Relaxed structures from a DFT study of these cases:
- a Si dangling bond (backed by three C) with N in place of the Si near the interface of Al2O3 on 4H-SiC(0001)
- a Si dangling bond (backed by three C) near the interface of Al2O3 on 4H-SiC(0001)

They can include metastable forms and reference structures, such as a clean host or a free molecule. Learned potentials proposed many of the starting structures, and made any amorphous part.

A periodic cell (Al50C75H3NO81Si74, charge +3, net moment 1 μB), relaxed in r2SCAN:
284
Lattice="11.0974 0 0 -0.4268 11.0892 0 0.2194 0.2714 24.2736" pbc="T T T"
C 8.174 0.787 0.119
C 10.313 3.07 0.216
C 7.302 3.738 0.208
C 4.27 4.438 0.173
C 6.468 6.65 0.221
C 0.414 8.192 0.201
C 5.568 9.626 0.181
C 0.05 0.091 0.261
C 5.168 1.514 0.312
C 3.406 7.519 0.277
C 8.662 8.901 0.256
C 2.558 10.487 0.265
C 2.207 2.337 0.359
C 1.271 5.222 0.359
C 9.442 5.966 0.423
Si 6.479 0.255 0.805
Si 8.595 2.511 0.785
Si 5.603 3.266 0.842
Si 4.732 6.181 0.771
Si 6.874 8.386 0.797
Si 0.454 1.84 0.877
Si 7.715 5.437 0.901
Si 1.688 7.001 0.87
Si 3.917 9.199 0.916
Si 0.862 9.86 0.885
Si 8.98 10.657 0.858
Si 3.489 1.07 0.982
Si 2.638 4.051 0.998
Si 10.687 4.725 1.046
Si 9.896 7.678 0.987
C 6.457 0.294 2.73
C 8.584 2.518 2.724
C 4.72 6.224 2.712
C 6.889 8.434 2.72
C 3.462 1.056 2.825
C 0.479 1.798 2.774
C 5.589 3.266 2.753
C 2.605 4.023 2.845
C 7.715 5.467 2.791
C 1.734 6.961 2.78
C 9.864 7.698 2.844
C 3.874 9.202 2.785
C 0.896 9.918 2.77
C 9.011 10.66 2.753
C 10.701 4.736 2.88
Si 1.745 0.552 3.403
Si 9.85 1.298 3.378
Si 6.879 2.026 3.367
Si 3.902 2.787 3.434
Si 0.898 3.512 3.446
Si 8.979 4.231 3.428
Si 6.004 4.992 3.393
Si 3.034 5.755 3.421
Si 8.143 7.196 3.411
Si 5.173 7.941 3.369
Si 2.172 8.685 3.414
Si 10.282 9.43 3.417
Si 7.3 10.155 3.38
Si 4.333 10.908 3.417
Si 0.043 6.471 3.46
C 1.747 0.551 5.298
C 9.85 1.298 5.287
C 6.869 2.03 5.287
C 3.889 2.777 5.322
C 0.9 3.513 5.329
C 8.993 4.244 5.323
C 6.005 4.996 5.295
C 3.03 5.743 5.321
C 0.044 6.471 5.342
C 8.143 7.208 5.306
C 5.162 7.946 5.282
C 2.172 8.689 5.314
C 10.283 9.437 5.309
C 7.294 10.16 5.289
C 4.312 10.907 5.307
Si 6.443 0.305 5.921
Si 3.455 1.049 5.919
Si 0.464 1.783 5.873
Si 8.568 2.525 5.918
Si 5.601 3.273 5.929
Si 2.61 4.012 5.934
Si 10.706 4.743 5.932
Si 7.711 5.486 5.931
Si 4.739 6.228 5.939
Si 9.849 7.707 5.932
Si 6.864 8.437 5.93
Si 3.886 9.178 5.929
Si 0.89 9.92 5.925
Si 8.997 10.662 5.91
Si 1.75 6.967 5.953
C 6.426 0.304 7.81
C 3.442 1.05 7.819
C 0.465 1.785 7.769
C 8.57 2.525 7.841
C 5.604 3.273 7.821
C 2.602 4.005 7.84
C 10.713 4.742 7.838
C 7.725 5.489 7.816
C 4.736 6.223 7.834
C 1.748 6.967 7.84
C 9.855 7.712 7.811
C 6.862 8.44 7.824
C 3.878 9.181 7.825
C 0.89 9.925 7.834
C 8.994 10.67 7.819
Si 10.295 3.005 8.349
Si 8.112 0.791 8.444
Si 5.155 1.551 8.436
Si 2.153 2.276 8.387
Si 9.423 5.994 8.447
Si 8.57 8.933 8.447
Si 10.706 11.17 8.368
Si 7.302 3.786 8.475
Si 4.319 4.493 8.463
Si 1.329 5.248 8.464
Si 6.448 6.71 8.474
Si 3.46 7.457 8.472
Si 0.456 8.193 8.462
Si 5.585 9.665 8.473
Si 2.605 10.412 8.459
C 8.061 0.776 10.334
C 5.091 1.562 10.305
C 9.468 5.976 10.315
C 8.606 8.972 10.324
C 0.11 0.342 10.378
C 1.891 2.208 10.396
C 10.489 2.768 10.362
C 7.353 3.774 10.392
C 4.283 4.446 10.361
C 1.329 5.255 10.366
C 6.463 6.692 10.364
C 3.454 7.449 10.37
C 0.464 8.239 10.353
C 5.577 9.654 10.38
C 2.611 10.412 10.355
N 0.438 1.779 10.55
Si 8.563 2.438 10.925
Si 10.743 4.729 10.926
Si 8.963 10.717 10.922
Si 6.342 0.296 10.994
Si 3.397 1.033 10.974
Si 5.6 3.247 10.975
Si 2.539 4.004 10.991
Si 4.742 6.206 10.977
Si 1.748 6.977 10.99
Si 9.868 7.732 10.982
Si 6.875 8.432 11.02
Si 3.881 9.161 10.991
Si 0.932 9.958 10.989
Si 7.792 5.53 11.061
O 10.551 4.574 12.48
H 4.71 6.174 12.467
O 9.108 10.767 12.534
O 6.162 0.376 12.622
O 3.557 1.137 12.623
O 8.437 2.425 12.565
O 5.563 3.157 12.633
O 1.814 6.905 12.641
O 9.766 7.891 12.626
O 6.932 8.295 12.611
O 3.753 9.27 12.634
O 0.889 9.73 12.611
O 2.707 3.989 12.65
O 8.02 5.696 12.68
Al 4.254 10.851 13.541
Al 3.885 2.815 13.636
Al 8.13 7.433 13.58
Al 9.335 4.065 13.663
Al 2.033 8.492 13.711
Al 10.214 9.418 13.729
Al 9.587 1.025 13.792
Al 6.875 2.32 13.754
Al 2.566 5.421 13.971
O 10.384 2.592 14.053
O 10.536 11.124 14.398
O 7.969 1.004 14.6
O 5.072 1.823 14.62
O 7.73 3.732 14.588
O 8.716 8.924 14.619
O 2.731 10.176 14.616
O 3.92 4.354 14.741
O 2.902 7.083 14.732
O 2.101 1.771 14.794
O 0.492 8.724 14.777
Al 1.147 11.128 14.88
Al 0.719 2.839 15.032
O 1.255 4.582 14.951
O 9.766 5.191 15.027
O 5.195 10.394 15.139
O 7.647 6.818 15.239
Al 7.932 5.121 15.724
Al 6.702 11.153 15.784
Al 0.122 5.504 15.986
Al 3.859 9.601 16.089
Al 8.162 8.384 16.229
Al 4.759 1.376 16.288
Al 4.455 4.403 16.425
Al 2.857 7.163 16.498
O 10.973 2.387 16.592
O 0.991 6.884 16.641
Al 0.398 8.613 16.61
O 0.629 10.728 16.603
O 6.254 4.385 16.74
O 4.544 7.993 16.834
O 2.325 8.887 16.844
O 6.428 1.385 16.878
O 7.388 10.007 16.913
O 3.506 11.109 17.041
O 4.078 2.783 17.146
O 9.724 8.462 17.139
O 8.906 5.062 17.301
O 3.268 5.534 17.264
Al 0.255 0.973 17.583
O 0.355 4.695 17.629
Al 6.874 2.95 17.685
Al 10.052 3.564 17.733
O 7.31 7.441 17.714
Al 1.938 10.456 17.857
O 8.552 2.617 18.082
Al 5.648 7.774 18.204
O 1.876 1.121 18.384
Al 1.883 5.178 18.402
Al 8.66 6.468 18.354
O 9.687 11.204 18.548
Al 3.303 2.14 18.598
O 0.588 9.081 18.605
Al 7.124 10.308 18.69
O 5.55 9.475 18.899
Al 9.902 9.081 18.956
O 10.673 2.576 19.193
O 2.398 3.576 19.212
O 6.179 3.454 19.345
Al 9.168 1.448 19.39
O 9.831 7.244 19.417
O 2.699 9.998 19.356
O 4.616 1.189 19.482
O 5.372 6.451 19.505
O 7.381 0.812 19.557
O 8.196 9.302 19.612
O 1.693 6.443 19.671
Al 4.312 10.471 19.67
O 8.149 5.499 19.761
Al 1.783 8.42 19.82
Al 6.487 5.108 19.933
Al 1.032 2.832 20.101
Al 5.951 2.038 20.438
O 3.375 8.121 20.614
Al 9.435 6.286 20.913
O 1.535 1.361 21.045
Al 4.433 6.88 21.029
O 10.21 9.683 20.975
O 9.639 1.157 21.2
O 0.681 4.172 21.18
Al 1.511 5.81 21.406
Al 8.509 9.18 21.399
O 4.498 10.337 21.447
Al 11.177 0.251 21.465
O 1.365 9.099 21.517
O 4.442 2.561 21.605
O 3.423 5.474 21.599
O 11.027 6.833 21.737
O 8.283 7.392 21.714
O 7.217 2.335 21.793
O 6.441 5.141 21.778
O 5.714 7.877 21.858
O 9.249 4.688 22.018
Al 3.025 9.322 22.023
O 7.266 10.357 21.97
Al 3.014 1.447 22.105
Al 8.268 0.939 22.362
Al 7.658 3.955 22.507
Al -0.021 8.521 22.496
Al 5.747 9.598 22.478
Al 3.957 4.072 22.598
Al 6.878 6.783 22.558
Al 10.841 4.195 22.715
O 0.382 0.362 23.144
O 3.508 8.059 23.144
O 9.352 9.15 23.127
O 2.736 10.963 23.05
O 2.616 2.817 23.175
O 1.229 5.247 23.22
H 5.365 1.78 23.491
H 9.713 6.285 23.608

A periodic cell (Al50C75H3NO81Si74, charge +4), relaxed in r2SCAN:
284
Lattice="11.0974 0 0 -0.4268 11.0892 0 0.2194 0.2714 24.2736" pbc="T T T"
C 8.174 0.788 0.115
C 0.045 0.094 0.244
C 10.311 3.066 0.211
C 7.301 3.74 0.203
C 4.268 4.444 0.171
C 6.466 6.653 0.218
C 0.407 8.191 0.2
C 5.567 9.631 0.177
C 5.169 1.52 0.308
C 2.205 2.344 0.348
C 1.262 5.218 0.343
C 3.396 7.536 0.266
C 8.659 8.899 0.252
C 2.547 10.499 0.251
C 9.439 5.965 0.42
Si 6.484 0.256 0.807
Si 8.596 2.507 0.786
Si 5.609 3.267 0.846
Si 4.74 6.179 0.779
Si 6.875 8.383 0.801
Si 0.458 1.839 0.881
Si 7.715 5.433 0.903
Si 1.688 6.999 0.877
Si 3.928 9.204 0.926
Si 0.867 9.852 0.888
Si 8.981 10.653 0.861
Si 3.497 1.073 0.985
Si 2.648 4.049 1.003
Si 10.682 4.716 1.049
Si 9.895 7.672 0.991
C 6.456 0.297 2.729
C 8.583 2.521 2.722
C 4.716 6.229 2.711
C 6.888 8.437 2.719
C 3.46 1.058 2.823
C 0.478 1.8 2.773
C 5.587 3.27 2.752
C 2.602 4.026 2.843
C 7.713 5.469 2.79
C 1.732 6.961 2.779
C 9.862 7.7 2.842
C 3.872 9.205 2.787
C 0.895 9.92 2.765
C 9.011 10.663 2.752
C 10.7 4.737 2.879
Si 1.746 0.553 3.408
Si 9.85 1.3 3.382
Si 6.881 2.027 3.372
Si 3.904 2.788 3.44
Si 8.978 4.23 3.434
Si 6.006 4.993 3.399
Si 3.034 5.756 3.431
Si 8.142 7.197 3.417
Si 5.176 7.942 3.379
Si 2.172 8.685 3.42
Si 10.28 9.43 3.422
Si 7.301 10.156 3.385
Si 4.336 10.912 3.424
Si 0.896 3.512 3.452
Si 0.04 6.469 3.465
C 1.746 0.553 5.298
C 9.849 1.301 5.286
C 6.868 2.033 5.287
C 3.887 2.78 5.322
C 0.899 3.515 5.329
C 8.992 4.247 5.323
C 6.003 4.999 5.295
C 3.029 5.745 5.323
C 0.042 6.473 5.341
C 8.141 7.21 5.307
C 5.161 7.948 5.284
C 2.171 8.691 5.313
C 10.282 9.439 5.309
C 7.293 10.162 5.288
C 4.311 10.909 5.308
Si 6.442 0.308 5.927
Si 3.452 1.052 5.925
Si 0.462 1.786 5.88
Si 8.566 2.528 5.925
Si 5.599 3.276 5.935
Si 2.607 4.014 5.942
Si 10.704 4.745 5.938
Si 7.71 5.489 5.937
Si 4.736 6.231 5.946
Si 9.848 7.71 5.937
Si 6.863 8.441 5.936
Si 3.884 9.181 5.936
Si 0.888 9.923 5.931
Si 8.995 10.666 5.915
Si 1.747 6.969 5.959
C 6.425 0.306 7.81
C 3.44 1.052 7.819
C 0.463 1.788 7.77
C 8.569 2.527 7.842
C 5.602 3.276 7.822
C 2.6 4.007 7.842
C 10.712 4.745 7.839
C 7.723 5.491 7.817
C 4.735 6.225 7.835
C 1.746 6.97 7.841
C 9.854 7.714 7.811
C 6.861 8.443 7.824
C 3.877 9.183 7.825
C 0.888 9.927 7.835
C 8.993 10.673 7.819
Si 8.111 0.794 8.449
Si 5.153 1.553 8.44
Si 2.152 2.278 8.393
Si 10.295 3.008 8.354
Si 10.704 11.173 8.374
Si 7.3 3.789 8.48
Si 4.317 4.495 8.468
Si 1.327 5.25 8.469
Si 9.421 5.997 8.451
Si 6.447 6.713 8.479
Si 3.458 7.459 8.477
Si 0.455 8.196 8.467
Si 8.569 8.936 8.451
Si 5.583 9.668 8.478
Si 2.603 10.414 8.463
C 8.06 0.778 10.335
C 5.089 1.564 10.306
C 9.466 5.979 10.316
C 8.604 8.974 10.325
C 0.109 0.344 10.379
C 1.89 2.209 10.395
C 10.489 2.768 10.362
C 7.352 3.776 10.394
C 4.281 4.448 10.363
C 1.328 5.257 10.367
C 6.46 6.695 10.365
C 3.452 7.452 10.37
C 0.462 8.242 10.354
C 5.575 9.657 10.381
C 2.61 10.414 10.355
N 0.436 1.78 10.546
Si 8.56 2.441 10.929
Si 10.741 4.734 10.928
Si 8.961 10.719 10.926
Si 6.342 0.298 10.996
Si 3.396 1.034 10.977
Si 5.598 3.248 10.98
Si 2.538 4.006 10.994
Si 4.74 6.208 10.981
Si 1.747 6.979 10.993
Si 9.867 7.734 10.985
Si 6.873 8.434 11.023
Si 3.88 9.163 10.994
Si 0.932 9.959 10.993
Si 7.789 5.533 11.064
O 10.543 4.568 12.478
H 4.709 6.177 12.47
O 9.111 10.768 12.535
O 6.163 0.379 12.623
O 3.555 1.135 12.623
O 8.437 2.43 12.566
O 5.561 3.156 12.635
O 1.813 6.906 12.641
O 9.766 7.892 12.627
O 6.93 8.3 12.612
O 3.753 9.273 12.636
O 0.891 9.731 12.614
O 2.704 3.988 12.651
O 8.014 5.703 12.681
Al 4.256 10.854 13.545
Al 3.878 2.809 13.64
Al 8.127 7.434 13.58
Al 9.335 4.054 13.667
Al 2.037 8.489 13.713
Al 10.217 9.414 13.732
Al 9.59 1.02 13.799
Al 6.873 2.316 13.754
Al 2.569 5.419 13.971
O 10.387 2.586 14.053
O 10.54 11.12 14.401
O 7.971 1.002 14.599
O 5.071 1.815 14.618
O 7.728 3.728 14.589
O 8.716 8.926 14.618
O 2.733 10.175 14.62
O 3.921 4.351 14.739
O 2.905 7.082 14.731
O 2.108 1.773 14.792
O 0.495 8.714 14.776
O 1.257 4.581 14.949
Al 1.153 11.13 14.876
Al 0.723 2.838 15.031
O 9.765 5.186 15.028
O 5.196 10.395 15.143
O 7.648 6.819 15.241
Al 7.931 5.121 15.721
Al 6.706 11.15 15.783
Al 0.123 5.503 15.98
Al 3.86 9.599 16.09
Al 8.165 8.382 16.225
Al 4.762 1.368 16.287
Al 4.458 4.401 16.421
Al 2.863 7.16 16.496
O 10.976 2.383 16.592
O 0.997 6.878 16.646
Al 0.404 8.607 16.605
O 0.636 10.724 16.601
O 6.255 4.387 16.738
O 4.549 7.993 16.829
O 6.43 1.379 16.88
O 2.328 8.882 16.851
O 7.392 10.006 16.915
O 4.082 2.779 17.141
O 9.729 8.457 17.136
O 3.511 11.105 17.053
O 8.901 5.056 17.302
O 3.273 5.532 17.262
Al 0.259 0.964 17.574
O 0.351 4.691 17.624
Al 6.879 2.949 17.671
Al 10.05 3.56 17.727
O 7.318 7.442 17.716
Al 1.94 10.453 17.859
O 8.553 2.607 18.073
Al 5.654 7.773 18.194
Al 8.666 6.465 18.349
O 1.873 1.121 18.389
Al 1.881 5.178 18.386
Al 3.303 2.141 18.588
O 0.588 9.082 18.607
O 9.696 11.202 18.554
Al 7.124 10.308 18.687
Al 9.901 9.078 18.939
O 5.553 9.472 18.903
O 10.664 2.585 19.201
O 2.4 3.579 19.206
O 6.187 3.449 19.338
Al 9.171 1.449 19.384
O 9.832 7.246 19.419
O 2.698 9.995 19.365
O 4.613 1.191 19.486
O 5.378 6.446 19.495
O 7.381 0.811 19.565
O 8.202 9.308 19.612
O 1.691 6.44 19.663
Al 4.312 10.475 19.658
O 8.153 5.499 19.763
Al 1.781 8.413 19.811
Al 6.492 5.102 19.919
Al 1.035 2.829 20.087
Al 5.965 2.031 20.422
O 3.371 8.109 20.614
Al 9.433 6.284 20.907
O 1.536 1.36 21.044
Al 4.439 6.869 21.003
O 10.213 9.675 20.994
O 9.641 1.151 21.202
O 0.692 4.164 21.183
Al 1.515 5.805 21.388
Al 8.506 9.178 21.392
O 4.492 10.335 21.444
Al 11.18 0.249 21.454
O 1.367 9.091 21.518
O 4.446 2.562 21.609
O 3.424 5.476 21.598
O 11.029 6.82 21.743
O 8.283 7.391 21.718
O 7.216 2.332 21.794
O 6.437 5.137 21.773
O 5.702 7.87 21.861
O 9.248 4.684 22.018
Al 3.028 9.315 22
O 7.265 10.352 21.973
Al 3.02 1.451 22.09
Al 8.266 0.935 22.352
Al 7.656 3.953 22.497
Al 6.874 6.779 22.549
Al -0.029 8.519 22.479
Al 5.744 9.595 22.469
Al 3.967 4.074 22.586
Al 10.838 4.187 22.702
O 0.389 0.373 23.141
O 9.347 9.148 23.134
O 2.733 10.964 23.054
O 2.616 2.817 23.177
O 1.232 5.244 23.224
O 3.502 8.073 23.152
H 5.367 1.786 23.487
H 9.709 6.282 23.606

A periodic cell (Al50C75H3NO81Si74, charge -1, net moment 1 μB), relaxed in r2SCAN:
284
Lattice="11.0974 0 0 -0.4268 11.0892 0 0.2194 0.2714 24.2736" pbc="T T T"
C 8.166 0.784 0.118
C 10.315 3.068 0.217
C 7.302 3.735 0.209
C 4.269 4.426 0.172
C 6.473 6.643 0.221
C 0.425 8.195 0.205
C 5.572 9.615 0.176
C 0.045 0.078 0.29
C 5.162 1.505 0.311
C 3.417 7.502 0.278
C 8.665 8.9 0.259
C 2.575 10.464 0.282
C 2.201 2.324 0.374
C 1.281 5.225 0.376
C 9.448 5.967 0.424
Si 6.472 0.253 0.803
Si 8.594 2.509 0.791
Si 5.596 3.259 0.842
Si 4.727 6.178 0.767
Si 6.878 8.388 0.792
Si 0.447 1.828 0.884
Si 7.719 5.437 0.903
Si 1.691 7.005 0.871
Si 3.91 9.195 0.903
Si 0.86 9.885 0.885
Si 8.988 10.67 0.856
Si 3.479 1.061 0.982
Si 2.626 4.043 1.002
Si 9.902 7.687 0.99
Si 10.693 4.729 1.052
C 6.457 0.286 2.72
C 8.588 2.511 2.722
C 5.591 3.26 2.746
C 4.723 6.216 2.705
C 6.893 8.428 2.711
C 3.461 1.05 2.823
C 0.48 1.794 2.775
C 2.607 4.017 2.845
C 7.721 5.461 2.788
C 1.737 6.959 2.777
C 9.87 7.695 2.843
C 3.876 9.194 2.775
C 0.901 9.915 2.775
C 9.011 10.656 2.752
C 10.705 4.731 2.88
Si 1.745 0.549 3.421
Si 9.858 1.293 3.396
Si 6.88 2.018 3.367
Si 3.901 2.781 3.44
Si 8.985 4.224 3.436
Si 6.006 4.986 3.392
Si 3.034 5.752 3.422
Si 8.148 7.194 3.412
Si 5.172 7.939 3.363
Si 2.172 8.684 3.42
Si 10.287 9.431 3.424
Si 7.304 10.153 3.379
Si 4.331 10.901 3.415
Si 0.9 3.503 3.464
Si 0.048 6.467 3.469
C 1.75 0.549 5.303
C 9.862 1.293 5.291
C 6.87 2.022 5.272
C 3.891 2.772 5.317
C 0.904 3.504 5.332
C 8.996 4.235 5.32
C 6.01 4.99 5.289
C 3.033 5.74 5.311
C 0.046 6.46 5.343
C 8.148 7.202 5.301
C 5.165 7.943 5.271
C 2.172 8.684 5.313
C 10.287 9.43 5.309
C 7.298 10.155 5.276
C 4.314 10.9 5.297
Si 6.446 0.297 5.918
Si 3.458 1.044 5.939
Si 0.477 1.779 5.942
Si 8.57 2.51 5.932
Si 5.601 3.262 5.929
Si 7.719 5.477 5.932
Si 4.741 6.225 5.934
Si 9.857 7.701 5.94
Si 6.867 8.436 5.924
Si 3.886 9.176 5.932
Si 9.001 10.659 5.926
Si 2.611 4.008 5.953
Si 10.711 4.726 5.961
Si 1.752 6.96 5.96
Si 0.894 9.921 5.95
C 6.433 0.292 7.799
C 3.456 1.046 7.808
C 0.493 1.782 7.805
C 8.566 2.506 7.813
C 5.606 3.268 7.813
C 2.612 4.01 7.822
C 10.713 4.716 7.843
C 7.734 5.482 7.81
C 4.746 6.228 7.819
C 1.747 6.958 7.841
C 9.86 7.7 7.814
C 6.865 8.436 7.81
C 3.877 9.178 7.824
C 0.89 9.924 7.838
C 8.998 10.659 7.804
Si 8.124 0.779 8.442
Si 5.163 1.538 8.442
Si 10.295 2.957 8.449
Si 8.575 8.93 8.443
Si 11.133 0.094 8.453
Si 2.195 2.285 8.519
Si 7.314 3.768 8.458
Si 4.321 4.497 8.458
Si 1.33 5.22 8.472
Si 9.444 5.97 8.456
Si 6.458 6.707 8.463
Si 3.458 7.453 8.464
Si 0.465 8.199 8.469
Si 5.586 9.661 8.466
Si 2.599 10.432 8.467
C 8.088 0.754 10.336
C 5.197 1.546 10.31
C 2.317 2.334 10.328
C 10.31 2.781 10.339
C 4.356 4.518 10.349
C 9.488 5.947 10.325
C 6.483 6.703 10.35
C 8.577 8.922 10.319
C 11.073 0.233 10.353
C 7.341 3.787 10.371
C 1.338 5.214 10.371
C 3.45 7.45 10.359
C 0.467 8.238 10.364
C 5.572 9.646 10.373
C 2.601 10.454 10.369
Si 8.545 2.461 10.897
Si 5.63 3.268 10.918
Si 2.637 3.983 10.94
Si 8.967 10.652 10.915
Si 6.39 0.287 10.983
Si 3.466 1.119 10.958
N 11.049 1.614 10.995
Si 10.741 4.619 10.951
Si 7.806 5.525 11.036
Si 4.773 6.231 10.956
Si 1.736 6.945 10.969
Si 9.868 7.704 10.967
Si 6.873 8.419 11.004
Si 3.853 9.176 10.958
Si 0.877 10.012 10.979
H 4.739 6.222 12.45
O 10.609 4.658 12.532
O 6.183 0.329 12.621
O 8.43 2.417 12.562
O 5.636 3.203 12.595
O 2.806 4.045 12.635
O 1.819 6.902 12.634
O 9.752 7.887 12.623
O 6.914 8.277 12.605
O 3.733 9.256 12.618
O 0.88 9.756 12.624
O 9.037 10.685 12.552
O 3.652 1.174 12.655
O 8.021 5.687 12.674
Al 4.042 2.921 13.542
Al 4.238 10.842 13.464
Al 9.374 4.112 13.65
Al 8.124 7.42 13.556
Al 9.584 1.071 13.67
Al 2.022 8.504 13.66
Al 10.148 9.453 13.677
Al 6.917 2.359 13.752
Al 2.571 5.428 13.915
O 10.357 2.626 14.091
O 10.467 11.139 14.396
O 7.987 1.033 14.597
O 5.165 1.982 14.644
O 7.76 3.765 14.594
O 8.7 8.903 14.622
O 2.723 10.145 14.607
O 3.954 4.41 14.732
O 2.888 7.092 14.722
O 0.474 8.776 14.764
Al 1.084 11.045 14.828
O 2.035 1.665 14.897
Al 0.719 2.802 15.025
O 1.285 4.554 14.957
O 9.777 5.234 15.048
O 5.148 10.493 15.144
O 7.625 6.817 15.241
Al 7.958 5.135 15.719
Al 6.706 11.188 15.764
Al 0.155 5.493 15.965
Al 3.824 9.627 16.063
Al 4.752 1.373 16.232
Al 8.147 8.382 16.217
Al 4.452 4.399 16.412
Al 2.846 7.168 16.477
O 10.952 2.403 16.617
O 0.979 6.898 16.619
Al 0.373 8.625 16.584
O 0.583 10.666 16.6
O 6.24 4.39 16.761
O 4.54 8.013 16.817
O 6.409 1.378 16.896
O 2.317 8.886 16.856
O 7.367 10.014 16.894
O 3.474 11.129 17.036
O 4.064 2.777 17.129
O 9.704 8.458 17.151
O 8.892 5.067 17.315
O 3.262 5.543 17.267
Al 0.228 0.939 17.517
O 0.352 4.711 17.631
Al 6.85 2.948 17.682
Al 10.041 3.576 17.739
O 7.293 7.447 17.718
Al 1.916 10.448 17.847
O 8.529 2.629 18.078
Al 5.629 7.783 18.198
O 1.831 1.108 18.359
Al 1.884 5.175 18.405
Al 8.648 6.478 18.353
O 9.657 11.238 18.527
Al 3.276 2.112 18.558
O 0.579 9.072 18.619
Al 7.121 10.32 18.674
O 5.543 9.484 18.888
Al 9.899 9.073 18.969
O 10.62 2.642 19.239
O 2.383 3.559 19.195
Al 9.152 1.472 19.389
O 6.163 3.459 19.354
O 9.822 7.24 19.421
O 2.685 10.013 19.354
O 4.596 1.191 19.476
O 5.359 6.46 19.511
O 7.368 0.817 19.552
O 8.188 9.308 19.606
O 1.693 6.439 19.679
Al 4.303 10.473 19.665
O 8.135 5.51 19.761
Al 1.781 8.425 19.826
Al 6.475 5.115 19.936
Al 1.012 2.839 20.099
Al 5.921 2.046 20.446
O 3.384 8.135 20.596
Al 9.431 6.285 20.92
O 10.206 9.702 20.947
O 1.517 1.366 21.032
Al 4.425 6.893 21.054
O 9.617 1.161 21.195
O 0.686 4.178 21.186
Al 1.505 5.814 21.424
Al 8.517 9.187 21.403
O 4.513 10.329 21.432
Al 11.155 0.264 21.483
O 1.366 9.082 21.518
O 4.424 2.558 21.603
O 3.423 5.471 21.597
O 11.02 6.842 21.733
O 8.279 7.396 21.707
O 7.204 2.339 21.789
O 6.447 5.146 21.777
O 5.727 7.88 21.852
O 9.251 4.688 22.012
Al 3.024 9.333 22.037
O 7.268 10.36 21.965
Al 2.983 1.443 22.119
Al 8.261 0.943 22.378
Al 7.656 3.956 22.517
Al -0.007 8.521 22.529
Al 5.752 9.6 22.485
Al 3.935 4.064 22.615
Al 6.882 6.785 22.568
Al 10.847 4.199 22.732
O 2.751 10.961 23.028
O 0.382 0.352 23.138
O 3.514 8.04 23.121
O 9.363 9.144 23.115
O 2.598 2.817 23.17
O 1.228 5.258 23.218
H 5.357 1.769 23.49
H 9.719 6.285 23.61
